Relaxed structures: ZrSi2 on Si(110), with segregated Se

The contact is strained to fit the semiconductor's face, in one or more orientations, and the learned potential PET-MAD chose the terminations. DFT then relaxed each cell, with the semiconductor's middle held.

A periodic cell with two interfaces (Se4Si170Zr36), relaxed in r2SCAN:
210
Lattice="7.6929 0 0 0 10.8794 0 1.9021 4.5205 47.6853" pbc="T T T"
Si 1.923 2.72 0
Si 5.77 2.72 0
Si 0 4.08 0
Si 3.846 4.08 0
Si 1.923 8.159 0
Si 5.77 8.159 0
Si 0 9.519 0
Si 3.846 9.519 0
Si 1.923 1.36 1.923
Si 5.77 1.36 1.923
Si 3.846 5.44 1.923
Si 7.693 5.44 1.923
Si 1.923 6.8 1.923
Si 5.77 6.8 1.923
Si 3.846 10.879 1.923
Si 7.693 10.879 1.923
Si 1.923 2.72 3.846
Si 5.77 2.72 3.846
Si 3.846 4.08 3.846
Si 7.693 4.08 3.846
Si 1.923 8.159 3.846
Si 5.77 8.159 3.846
Si 3.846 9.519 3.846
Si 7.693 9.519 3.846
Si 1.919 1.35 5.769
Si 5.768 1.35 5.769
Si 3.844 5.45 5.761
Si 7.69 5.448 5.77
Si 1.92 6.81 5.77
Si 5.768 6.81 5.77
Si 3.844 10.872 5.768
Si 7.69 10.871 5.765
Si 1.917 2.713 7.688
Si 5.767 2.713 7.688
Si 3.842 4.058 7.653
Si 7.688 4.062 7.674
Si 1.918 8.161 7.701
Si 5.766 8.161 7.701
Si 3.842 9.535 7.705
Si 7.688 9.534 7.703
Si 3.84 5.369 9.587
Si 7.687 5.377 9.619
Si 1.917 6.729 9.579
Si 5.763 6.729 9.579
Si 3.84 10.944 9.604
Si 7.687 10.932 9.605
Si 1.912 1.424 9.659
Si 5.768 1.423 9.659
Si 1.912 8.168 11.414
Si 5.763 8.168 11.413
Si 3.838 9.494 11.435
Si 7.684 9.513 11.463
Si 3.839 4.094 11.581
Si 1.904 2.684 11.686
Si 5.773 2.684 11.686
Si 7.685 4.127 11.653
Si 3.837 5.791 13.278
Si 7.683 5.792 13.472
Si 3.839 10.635 13.467
Si 7.685 10.578 13.542
Si 1.935 7.271 13.581
Si 5.739 7.272 13.581
Si 1.893 12.085 13.605
Si 5.784 12.085 13.605
Si 7.682 3.784 14.674
Se 3.835 4.129 15
Zr 1.883 9.539 15.633
Zr 5.786 9.54 15.632
Zr 1.842 5.884 15.988
Zr 5.827 5.884 15.987
Si 3.835 11.326 16
Zr 1.893 2.399 16.079
Zr 5.777 2.399 16.078
Si 3.835 7.754 16.549
Si 7.681 7.772 16.484
Si 7.681 11.402 16.505
Si 7.681 4.184 16.978
Si 3.835 9.73 17.887
Si 3.835 5.917 18.03
Si 7.682 9.609 18.046
Se 3.835 2.498 18.062
Si 7.681 2.272 18.271
Si 7.682 6.106 18.285
Zr 1.964 7.863 18.915
Zr 5.706 7.863 18.914
Zr 1.929 11.424 18.977
Zr 5.741 11.424 18.977
Zr 1.891 4.23 19.055
Zr 5.779 4.23 19.055
Si 1.923 2.378 21.134
Si 5.747 2.378 21.134
Si 3.835 4.215 21.132
Si 7.681 4.222 21.12
Si 1.915 6.053 21.115
Si 5.755 6.053 21.114
Si 3.835 7.843 21.063
Si 7.681 7.847 21.068
Si 1.909 9.636 21.083
Si 5.761 9.636 21.083
Si 7.681 11.443 21.075
Si 3.835 11.456 21.101
Zr 7.681 2.388 23.245
Zr 3.835 6.037 23.25
Zr 7.681 6.042 23.248
Zr 3.835 9.647 23.24
Zr 7.681 9.647 23.239
Zr 3.835 2.386 23.269
Si 1.911 4.214 24.006
Si 5.76 4.214 24.006
Si 1.912 7.843 24.006
Si 5.758 7.843 24.006
Si 1.911 11.457 24.002
Si 5.759 11.457 24.002
Si 1.912 6.03 25.569
Si 5.758 6.03 25.569
Si 1.911 9.653 25.575
Si 5.759 9.653 25.575
Si 1.91 13.271 25.569
Si 5.76 13.271 25.569
Zr 3.835 4.201 26.311
Zr 7.682 4.204 26.334
Zr 3.835 7.851 26.33
Zr 7.682 7.855 26.332
Zr 3.835 11.46 26.335
Zr 7.682 11.458 26.336
Si 1.922 4.193 28.446
Si 5.748 4.193 28.446
Si 3.835 6.028 28.449
Si 7.682 6.038 28.462
Si 1.915 7.868 28.468
Si 5.755 7.868 28.468
Si 3.835 9.657 28.517
Si 7.682 9.658 28.512
Si 1.91 11.451 28.496
Si 5.76 11.451 28.496
Si 3.835 13.269 28.479
Si 7.682 13.258 28.501
Zr 1.892 6.044 30.531
Zr 5.778 6.044 30.531
Zr 1.927 13.239 30.605
Zr 5.743 13.238 30.604
Zr 1.964 9.68 30.671
Zr 5.706 9.679 30.671
Si 7.681 4.087 31.32
Si 7.682 7.922 31.306
Se 3.835 4.311 31.529
Si 7.681 11.423 31.543
Si 3.835 7.733 31.559
Si 3.835 11.55 31.708
Si 7.681 5.999 32.613
Si 3.834 9.571 33.039
Si 7.681 9.587 33.107
Si 7.681 13.216 33.087
Zr 1.893 4.212 33.515
Zr 5.776 4.212 33.515
Zr 1.842 7.7 33.603
Zr 5.827 7.7 33.604
Si 3.835 13.141 33.607
Zr 1.883 11.355 33.961
Zr 5.786 11.355 33.961
Se 3.835 5.946 34.593
Si 7.681 5.598 34.918
Si 1.931 9.082 36.018
Si 5.735 9.082 36.018
Si 1.887 13.899 35.993
Si 5.778 13.899 35.993
Si 7.679 7.601 36.127
Si 3.833 12.449 36.135
Si 7.679 12.391 36.056
Si 3.833 7.6 36.32
Si 1.897 4.493 37.917
Si 5.765 4.494 37.917
Si 7.678 5.936 37.949
Si 3.831 5.904 38.021
Si 7.678 11.324 38.136
Si 1.905 9.977 38.186
Si 5.758 9.977 38.187
Si 3.831 11.302 38.166
Si 1.902 14.109 39.944
Si 5.757 14.109 39.944
Si 3.829 7.179 40.014
Si 7.676 7.187 39.983
Si 1.906 8.539 40.023
Si 5.752 8.539 40.023
Si 3.83 12.747 40
Si 7.676 12.736 39.999
Si 1.902 4.518 41.915
Si 5.755 4.518 41.915
Si 3.828 5.859 41.942
Si 7.674 5.868 41.925
Si 1.905 9.962 41.91
Si 5.751 9.962 41.91
Si 3.828 11.339 41.903
Si 7.674 11.337 41.904
Si 3.825 7.24 43.839
Si 7.672 7.24 43.839
Si 1.902 8.6 43.839
Si 5.749 8.6 43.839
Si 3.825 12.68 43.839
Si 7.672 12.68 43.839
Si 1.902 14.04 43.839
Si 5.749 14.04 43.839
Si 1.902 4.52 45.762
Si 5.749 4.52 45.762
Si 3.825 5.88 45.762
Si 7.672 5.88 45.762
Si 1.902 9.96 45.762
Si 5.749 9.96 45.762
Si 3.825 11.32 45.762
Si 7.672 11.32 45.762

A periodic cell with two interfaces (Se4Si144Zr24), relaxed in r2SCAN:
172
Lattice="7.6929 0 0 0 10.8794 0 -3.1251 -1.9223 39.0604" pbc="T T T"
Si 1.923 2.72 0
Si 5.77 2.72 0
Si 0 4.08 0
Si 3.846 4.08 0
Si 1.923 8.159 0
Si 5.77 8.159 0
Si 0 9.519 0
Si 3.846 9.519 0
Si 0 0 1.923
Si 3.846 0 1.923
Si 1.923 1.36 1.923
Si 5.77 1.36 1.923
Si 0 5.44 1.923
Si 3.846 5.44 1.923
Si 1.923 6.8 1.923
Si 5.77 6.8 1.923
Si 1.923 2.72 3.846
Si 5.77 2.72 3.846
Si 0 4.08 3.846
Si 3.846 4.08 3.846
Si 1.923 8.159 3.846
Si 5.77 8.159 3.846
Si 0 9.519 3.846
Si 3.846 9.519 3.846
Si 3.824 0.037 5.723
Si 1.873 6.743 5.722
Si -0.027 -0.026 5.802
Si 1.873 1.364 5.81
Si 5.765 1.372 5.775
Si -0.05 5.395 5.799
Si 3.798 5.397 5.787
Si 5.727 6.769 5.765
Si 1.893 8.094 7.609
Si 3.775 9.498 7.563
Si 5.702 2.689 7.731
Si 3.743 3.997 7.708
Si 5.712 8.131 7.68
Si -0.032 9.453 7.725
Si 1.806 2.642 7.822
Si -0.053 4.095 7.793
Si 3.602 -0.132 9.528
Si 5.596 1.182 9.559
Si 3.809 5.354 9.609
Si 5.719 6.712 9.569
Si 2.002 6.911 9.641
Si -0.179 -0.152 9.722
Si 0.053 5.509 9.742
Si 1.745 1.3 9.835
Si 3.059 8.807 10.771
Si 5.855 2.542 11.431
Si 5.1 7.913 11.477
Si 0.05 3.969 11.558
Si 3.914 4.067 11.584
Si 6.526 9.776 11.712
Si 1.991 2.554 11.916
Se 1.918 6.284 12.645
Se 2.004 9.774 12.593
Si 6.428 0.844 13.202
Si 6.562 8.105 13.435
Si 6.473 4.494 13.474
Zr 4.393 6.203 13.744
Zr 4.365 2.65 13.797
Zr 4.44 9.852 13.817
Zr 1.312 0.848 14.45
Zr 1.324 4.438 14.551
Zr 1.346 8.015 14.597
Si -0.788 2.602 15.016
Si -0.746 6.231 15.084
Si -0.75 9.9 15.085
Si 4.001 0.793 15.713
Si 4.034 4.416 15.736
Si 4.032 8.044 15.718
Si 2.518 2.606 16.098
Si 2.528 9.876 16.119
Si 2.566 6.224 16.156
Si -0.316 0.801 16.807
Si -0.31 4.418 16.842
Si -0.323 8.066 16.846
Zr 5.253 2.601 17.331
Zr 5.266 6.222 17.35
Zr 5.265 9.857 17.345
Zr 2.182 0.791 18.091
Zr 2.193 4.396 18.123
Zr 2.188 8.046 18.115
Si 0.078 2.595 18.628
Si 0.092 6.214 18.629
Si 0.086 9.855 18.639
Si 4.903 0.778 19.33
Si 4.903 4.401 19.335
Si 4.904 8.041 19.339
Si 3.414 2.586 19.711
Si 3.424 6.22 19.718
Si 3.413 9.85 19.713
Si 0.55 0.788 20.416
Si 0.547 4.398 20.424
Si 0.552 8.035 20.411
Zr -1.562 2.576 20.923
Zr -1.55 6.229 20.936
Zr -1.545 -1.027 20.953
Zr 3.073 0.773 21.708
Zr 3.068 4.391 21.705
Zr 3.071 8.034 21.708
Si 0.954 -1.033 22.248
Si 0.948 2.593 22.205
Si 0.961 6.234 22.196
Si 5.773 4.392 22.893
Si 5.813 8.046 22.929
Si 5.821 0.775 22.951
Si 4.336 -1.039 23.334
Si 4.301 2.582 23.311
Si 4.313 6.212 23.327
Si 1.443 0.764 24.041
Si 1.399 4.39 23.973
Si 1.395 8.07 23.965
Zr -0.671 2.602 24.493
Zr -0.696 6.179 24.454
Zr -0.662 -0.992 24.602
Zr 3.906 8.013 25.226
Zr 3.988 0.809 25.251
Zr 3.957 4.357 25.307
Si 1.875 2.649 25.581
Si 1.796 6.259 25.607
Si 1.917 -1.016 25.851
Se -1.255 4.437 26.404
Se -1.358 7.924 26.463
Si -1.314 0.678 27.141
Si 1.838 7.903 27.344
Si 0.632 2.087 27.502
Si 4.46 2.19 27.471
Si 2.521 0.661 27.631
Si 3.265 6.035 27.579
Si 5.313 6.917 28.286
Si -1.062 -0.591 29.222
Si 0.636 3.616 29.323
Si 0.86 8.835 29.34
Si -1.313 5.021 29.414
Si 2.784 -0.716 29.493
Si 4.571 3.466 29.451
Si 2.66 4.823 29.486
Si 4.78 8.852 29.537
Si -1.107 0.738 31.239
Si 2.692 0.784 31.327
Si 4.649 2.094 31.346
Si 0.752 2.189 31.265
Si 0.733 7.549 31.335
Si 2.681 6.226 31.383
Si -1.192 6.189 31.452
Si 4.619 7.593 31.498
Si -1.163 -0.55 33.248
Si 2.639 -0.541 33.282
Si 0.76 3.479 33.262
Si 4.604 3.482 33.273
Si -1.162 4.828 33.335
Si 2.676 4.854 33.294
Si 0.738 8.939 33.26
Si 4.579 9.003 33.341
Si -1.202 0.797 35.214
Si 2.645 0.797 35.214
Si 0.721 2.157 35.214
Si 4.568 2.157 35.214
Si -1.202 6.237 35.214
Si 2.645 6.237 35.214
Si 0.721 7.597 35.214
Si 4.568 7.597 35.214
Si -1.202 -0.562 37.137
Si 2.645 -0.562 37.137
Si 0.721 3.517 37.137
Si 4.568 3.517 37.137
Si -1.202 4.877 37.137
Si 2.645 4.877 37.137
Si 0.721 8.957 37.137
Si 4.568 8.957 37.137

A periodic cell with two interfaces (Se4Si146Zr24), relaxed in r2SCAN:
174
Lattice="0 5.4397 0 -15.3857 0 0 -0.0423 2.7311 39.9518" pbc="T T T"
Si -13.462 2.72 0
Si -9.616 2.72 0
Si -5.77 2.72 0
Si -1.923 2.72 0
Si -11.539 4.08 0
Si -7.693 4.08 0
Si -3.846 4.08 0
Si 0 4.08 0
Si -13.462 1.36 1.923
Si -9.616 1.36 1.923
Si -5.77 1.36 1.923
Si -1.923 1.36 1.923
Si -15.386 5.44 1.923
Si -11.539 5.44 1.923
Si -7.693 5.44 1.923
Si -3.846 5.44 1.923
Si -13.462 2.72 3.846
Si -9.616 2.72 3.846
Si -5.77 2.72 3.846
Si -1.923 2.72 3.846
Si -15.386 4.08 3.846
Si -11.539 4.08 3.846
Si -7.693 4.08 3.846
Si -3.846 4.08 3.846
Si -13.446 1.356 5.763
Si -9.626 1.36 5.771
Si -5.76 1.359 5.77
Si -1.942 1.355 5.762
Si -11.532 5.43 5.776
Si -3.854 5.428 5.776
Si -15.387 5.454 5.782
Si -7.693 5.454 5.757
Si -7.692 4.049 7.632
Si -13.454 2.742 7.66
Si -9.607 2.721 7.694
Si -5.778 2.72 7.692
Si -1.934 2.738 7.66
Si -15.388 4.033 7.661
Si -11.523 4.098 7.732
Si -3.864 4.098 7.733
Si -13.569 1.344 9.52
Si -1.814 1.344 9.527
Si -11.517 5.631 9.548
Si -3.872 5.631 9.55
Si -9.492 1.37 9.616
Si -5.895 1.377 9.617
Si -7.69 5.311 9.568
Si -15.377 5.228 9.657
Se -11.677 4.544 11.629
Se -3.733 4.548 11.638
Si -14.183 1.979 11.677
Si -1.213 1.976 11.689
Si -8.887 2.234 11.721
Si -6.486 2.244 11.728
Si -14.094 4.456 11.695
Si -1.329 4.517 11.741
Si -7.711 4.363 11.756
Zr -10.204 3.483 13.746
Zr -0.015 3.379 13.834
Zr -5.201 3.484 13.76
Zr -12.884 6.028 13.751
Zr -2.529 6.047 13.768
Zr -7.712 6.202 13.809
Si -12.79 3.322 14.52
Si -2.6 3.367 14.525
Si -10.302 6.196 14.486
Si -5.133 6.187 14.491
Si -7.713 3.46 14.594
Si -15.392 6.086 14.611
Si -11.543 4.76 16.033
Si -9.008 2.037 16.052
Si -3.868 2.045 16.078
Si -14.099 2.052 16.086
Si -6.404 4.79 16.052
Si -1.319 4.759 16.085
Zr -11.554 2.036 16.884
Zr -6.426 2.031 16.879
Zr -1.297 2.052 16.872
Zr -14.108 4.768 16.883
Zr -8.991 4.766 16.874
Zr -3.865 4.769 16.883
Si -15.393 3.397 19.007
Si -12.833 3.404 19.021
Si -10.272 3.408 19.002
Si -7.712 3.415 19.015
Si -5.145 3.414 19.003
Si -2.573 3.397 19.02
Si -15.394 6.129 19.02
Si -12.833 6.129 19.005
Si -10.272 6.123 19.017
Si -7.711 6.122 19.003
Si -5.141 6.125 19.011
Si -2.577 6.126 19.012
Zr -14.115 2.046 21.15
Zr -8.997 2.044 21.14
Zr -3.854 2.042 21.141
Zr -11.552 4.776 21.139
Zr -1.294 4.781 21.145
Zr -6.423 4.759 21.151
Si -6.402 2.053 21.938
Si -9.008 4.76 21.937
Si -3.852 4.765 21.946
Si -1.317 2.022 21.972
Si -11.563 2.053 21.99
Si -14.098 4.774 21.971
Si -15.394 3.352 23.431
Si -7.715 6.165 23.414
Si -5.121 3.443 23.499
Si -10.317 3.49 23.505
Si -12.805 6.056 23.536
Si -2.588 6.062 23.535
Zr -7.706 3.432 24.191
Zr -15.395 6.049 24.216
Zr -12.903 3.33 24.279
Zr -2.521 3.325 24.265
Zr -10.224 6.223 24.273
Zr -5.193 6.203 24.256
Si -6.396 2.291 26.281
Si -15.402 2.449 26.27
Si -9.018 2.36 26.333
Si -14.223 4.576 26.305
Si -1.239 4.569 26.297
Si -8.928 4.833 26.349
Si -6.513 4.837 26.336
Se -11.435 2.265 26.395
Se -3.993 2.261 26.387
Si -13.622 5.444 28.41
Si -1.833 5.434 28.408
Si -7.737 7.024 28.365
Si -9.545 5.468 28.506
Si -5.914 5.467 28.5
Si -11.597 6.622 28.479
Si -3.857 6.619 28.477
Si -0.04 6.942 28.459
Si -11.594 2.714 30.294
Si -3.865 2.713 30.293
Si -13.508 4.093 30.332
Si -1.951 4.093 30.335
Si -7.727 2.778 30.363
Si -0.038 2.764 30.397
Si -9.663 4.069 30.367
Si -5.794 4.072 30.367
Si -7.73 6.787 32.233
Si -13.49 5.452 32.257
Si -9.674 5.453 32.265
Si -5.786 5.453 32.266
Si -1.972 5.453 32.257
Si -11.585 6.824 32.252
Si -3.877 6.825 32.252
Si -0.038 6.797 32.27
Si -11.58 2.736 34.181
Si -7.732 2.719 34.163
Si -3.885 2.736 34.182
Si -0.04 2.728 34.185
Si -13.503 4.091 34.18
Si -9.655 4.089 34.184
Si -5.81 4.089 34.184
Si -1.962 4.091 34.18
Si -13.505 5.451 36.105
Si -9.658 5.451 36.105
Si -5.812 5.451 36.105
Si -1.966 5.451 36.105
Si -11.582 6.811 36.105
Si -7.735 6.811 36.105
Si -3.889 6.811 36.105
Si -0.042 6.811 36.105
Si -11.582 2.731 38.029
Si -7.735 2.731 38.029
Si -3.889 2.731 38.029
Si -0.042 2.731 38.029
Si -13.505 4.091 38.029
Si -9.658 4.091 38.029
Si -5.812 4.091 38.029
Si -1.966 4.091 38.029

A periodic cell with two interfaces (Se4Si154Zr28), relaxed in r2SCAN:
186
Lattice="7.6929 5.4397 0 -7.6929 5.4397 0 -3.39 -0.2356 42.3472" pbc="T T T"
Si -1.923 2.72 0
Si 1.923 2.72 0
Si -3.846 4.08 0
Si 0 4.08 0
Si 3.846 4.08 0
Si -1.923 8.159 0
Si 1.923 8.159 0
Si 0 9.519 0
Si -1.923 1.36 1.923
Si -7.693 5.44 1.923
Si -3.846 5.44 1.923
Si 0 5.44 1.923
Si 3.846 5.44 1.923
Si -5.77 6.8 1.923
Si -1.923 6.8 1.923
Si 1.923 6.8 1.923
Si -1.923 2.72 3.846
Si 1.923 2.72 3.846
Si -3.846 4.08 3.846
Si 0 4.08 3.846
Si 3.846 4.08 3.846
Si -1.923 8.159 3.846
Si 1.923 8.16 3.846
Si 0 9.519 3.846
Si -3.827 5.447 5.742
Si -1.931 1.347 5.767
Si 0.011 5.447 5.754
Si 3.843 5.414 5.803
Si -7.698 5.453 5.781
Si -5.76 6.795 5.781
Si -1.912 6.811 5.785
Si 1.93 6.801 5.761
Si 0.022 4.029 7.629
Si -3.825 4.052 7.619
Si 1.877 8.224 7.625
Si -1.899 2.691 7.697
Si 1.931 2.668 7.747
Si -1.894 8.159 7.73
Si -0.029 9.564 7.726
Si 3.85 4.049 7.764
Si -3.755 5.503 9.435
Si 0.088 5.373 9.513
Si 3.814 5.668 9.477
Si -1.841 1.335 9.645
Si -1.823 6.78 9.648
Si 1.879 6.994 9.575
Si -5.758 6.706 9.672
Si -7.671 5.324 9.782
Se -3.899 4.041 11.225
Si -1.946 2.754 11.548
Si 0.042 3.993 11.493
Si 1.826 2.417 11.702
Se 3.106 5.213 11.717
Si -1.994 8.025 11.654
Si -0.239 9.556 11.876
Zr 0.633 6.71 11.986
Si 1.586 8.664 13.512
Si -6.256 6.606 13.596
Zr -3.943 8.608 13.606
Si 1.158 4.751 13.667
Si -1.709 6.724 13.685
Zr 3.887 6.801 13.746
Si -1.619 10.384 13.72
Si -1.668 3.095 13.943
Zr -3.868 4.888 13.859
Si -1.662 8.567 15.39
Si -1.618 1.245 15.501
Si -1.64 4.96 15.533
Si 2.891 4.958 15.46
Si -4.78 6.807 15.471
Zr 0.566 6.769 15.457
Si -4.767 3.093 15.553
Zr 0.57 3.087 15.591
Zr -7.09 4.912 15.565
Zr -3.834 4.948 17.336
Si 1.455 4.95 17.343
Zr -3.843 8.584 17.324
Si -1.635 3.121 17.379
Si -6.222 6.734 17.372
Zr 3.861 6.726 17.366
Si -1.625 6.772 17.356
Si 1.451 8.534 17.375
Si -1.616 10.353 17.364
Si -1.625 1.289 19.163
Si -4.699 3.113 19.183
Zr 0.569 3.127 19.174
Zr -7.114 4.93 19.191
Si -1.635 4.945 19.156
Si 2.975 4.93 19.174
Zr 0.565 6.741 19.173
Si -4.695 6.765 19.176
Si -1.634 8.562 19.156
Si -1.626 3.131 21.009
Zr -3.827 4.938 20.998
Si 1.459 4.933 21.006
Si -1.634 6.739 21.004
Zr 3.872 6.735 20.999
Si -6.242 6.763 21.002
Si 1.463 8.536 21.003
Zr -3.82 8.571 21.005
Si -1.625 10.367 21.004
Si -1.627 1.312 22.809
Si -4.709 3.113 22.817
Zr 0.576 3.13 22.849
Zr -7.111 4.93 22.814
Si -1.646 4.929 22.825
Si 2.965 4.933 22.833
Si -4.723 6.762 22.834
Si -1.632 8.557 22.824
Zr 0.556 6.729 22.853
Zr -3.815 1.301 24.603
Zr -3.86 4.942 24.632
Si -1.616 10.357 24.597
Si -6.24 3.065 24.652
Si -1.618 3.14 24.672
Si 1.436 4.946 24.702
Si -1.639 6.723 24.704
Si -6.258 6.78 24.67
Zr -3.845 8.575 24.663
Zr -7.083 4.884 26.386
Si -1.628 8.652 26.389
Si -1.639 1.306 26.487
Si -4.717 3.1 26.455
Si -1.679 4.86 26.451
Si 2.962 4.998 26.465
Zr 0.579 3.141 26.607
Si -4.827 6.74 26.558
Zr 0.522 6.725 26.628
Si -9.451 4.967 28.107
Si -1.727 2.977 28.24
Zr -3.812 4.903 28.212
Zr -3.867 8.649 28.244
Zr -3.97 1.322 28.341
Si -6.083 3.11 28.387
Si -6.089 6.904 28.632
Se 1.359 4.864 28.779
Se -1.748 6.804 28.818
Si -7.367 5.057 29.173
Si -1.523 2.639 30.664
Si -5.141 2.376 30.759
Si -3.423 3.998 30.792
Si -5.31 7.913 30.824
Si -3.405 9.354 30.823
Si 0.493 3.859 30.854
Si -1.523 7.938 30.927
Si -7.147 3.644 30.996
Si -1.443 1.143 32.582
Si 0.473 5.231 32.75
Si 4.31 5.239 32.735
Si -5.309 6.517 32.722
Si 2.39 6.567 32.747
Si -7.241 5.179 32.772
Si -3.404 5.179 32.786
Si -1.487 6.517 32.78
Si -1.459 2.455 34.586
Si 0.45 3.832 34.642
Si -5.312 7.933 34.618
Si -3.376 9.286 34.64
Si -5.314 2.482 34.67
Si -7.236 3.844 34.699
Si -3.383 3.818 34.679
Si -1.461 7.925 34.668
Si -1.469 1.128 36.553
Si -7.235 5.218 36.595
Si -3.384 5.197 36.583
Si 0.453 5.194 36.572
Si 4.302 5.201 36.572
Si -5.304 6.57 36.56
Si -1.466 6.557 36.584
Si 2.375 6.556 36.581
Si -5.313 2.484 38.501
Si -1.467 2.484 38.501
Si -7.236 3.844 38.501
Si -3.39 3.844 38.501
Si 0.456 3.844 38.501
Si -5.313 7.924 38.501
Si -1.467 7.924 38.501
Si -3.39 9.284 38.501
Si -1.467 1.124 40.424
Si -7.236 5.204 40.424
Si -3.39 5.204 40.424
Si 0.456 5.204 40.424
Si 4.303 5.204 40.424
Si -5.313 6.564 40.424
Si -1.467 6.564 40.424
Si 2.38 6.564 40.424
